Relaxed surfaces of W2GeSi3 (P4mm)

Miller indices refer to the conventional cell with roughly a = 3.2 Å, c = 7.9 Å. A slab's termination, or an adsorbate's site, needn't be the most stable one. Unless it was free, the lattice is the bulk crystal's, which may come from another functional.

A (001) slab (2 Ge, 6 Si and 4 W atoms), relaxed in r2SCAN with the first 4 atoms held:
12
Lattice="3.2389 0 0 0 3.2389 0 0 0 29.1409" pbc="T T F"
W 0 0 12.521
Ge 1.619 1.619 13.866
Si 0 0 15.275
W 1.619 1.619 16.543
Si 0 0 7.439
W 1.619 1.619 8.666
Si 0 0 9.941
Si 1.619 1.619 11.218
Si 0 0 17.852
Si 1.619 1.619 19.165
W 0 0 20.383
Ge 1.619 1.619 21.806

A (110) slab (5 Ge, 15 Si and 10 W atoms), relaxed in r2SCAN:
30
Lattice="4.5805 0 0 0 7.9049 0 0 0 23.901" pbc="T T F"
Ge 0 1.23 7.119
Si 2.29 2.871 7.3
Si 2.29 5.31 7.406
Si 0 6.6 7.397
W 0 4.041 7.523
W 2.29 7.873 7.48
Ge 2.29 1.365 9.606
Si 0 2.735 9.625
W 0 0.017 9.67
W 2.29 4.027 9.716
Si 0 5.317 9.671
Si 2.29 6.627 9.659
W 2.29 0.015 11.951
Ge 0 1.365 11.951
Si 2.29 2.732 11.951
W 0 4.022 11.951
Si 2.29 5.334 11.951
Si 0 6.626 11.951
W 0 0.017 14.232
W 2.29 4.027 14.185
Si 0 5.317 14.23
Si 2.29 6.627 14.242
Ge 2.29 1.365 14.295
Si 0 2.735 14.276
W 0 4.041 16.378
W 2.29 7.873 16.421
Si 2.29 5.31 16.495
Si 0 6.6 16.504
Si 2.29 2.871 16.601
Ge 0 1.23 16.782

A (101) slab (5 Ge, 15 Si and 10 W atoms), relaxed in r2SCAN with the first 10 atoms held:
30
Lattice="3.2389 0 0 0 8.5427 0 0 0 28.7611" pbc="T T F"
Si 0 0.093 12.4
Si 1.619 4.286 12.368
Si 0 2.465 13.372
Ge 1.619 6.718 13.364
W 1.619 0.652 14.379
W 0 4.859 14.353
Si 1.619 3.058 15.365
Si 0 7.407 15.397
Si 0 1.237 16.369
Ge 1.619 5.49 16.361
Ge 1.619 0.559 7.366
Si 0 4.821 7.524
W 1.619 3.058 8.479
W 0 7.275 8.458
Si 0 1.276 9.309
Si 1.619 5.499 9.334
Si 0 3.682 10.361
Ge 1.619 7.959 10.371
W 1.619 1.874 11.407
W 0 6.082 11.383
W 0 3.638 17.333
W 1.619 7.974 17.342
Si 1.619 1.827 18.375
Si 0 6.18 18.397
Si 0 0.025 19.4
Ge 1.619 4.29 19.419
W 0 2.448 20.269
W 1.619 6.795 20.271
Si 1.619 0.691 21.212
Si 0 5.038 21.296

A (102) slab (5 Ge, 15 Si and 10 W atoms), relaxed in r2SCAN with the first 11 atoms held:
30
Lattice="3.2389 0 0 0 10.2201 0 0 0 26.84" pbc="T T F"
Ge 1.619 6.128 11.115
W 0 4.061 11.515
Si 1.619 2.043 11.954
Si 0 0.008 12.38
W 1.619 8.199 12.811
Si 0 6.192 13.26
Ge 1.619 4.075 13.62
W 0 2.008 14.02
Si 1.619 10.21 14.46
Si 0 8.175 14.886
W 1.619 6.146 15.316
Si 0 4.023 7.473
W 1.619 2.105 7.92
Si 0 0.143 8.196
Ge 1.619 8.072 8.553
W 0 6.074 9.074
Si 1.619 4.106 9.405
Si 0 2.079 9.868
W 1.619 10.215 10.27
Si 0 8.231 10.688
Si 0 4.128 15.77
Ge 1.619 2.03 16.157
W 0 10.206 16.584
Si 1.619 8.155 16.985
Si 0 6.114 17.424
W 1.619 4.144 17.744
Si 0 2.191 18.209
Ge 1.619 10.199 18.801
W 0 8.088 18.918
Si 1.619 6.181 19.355
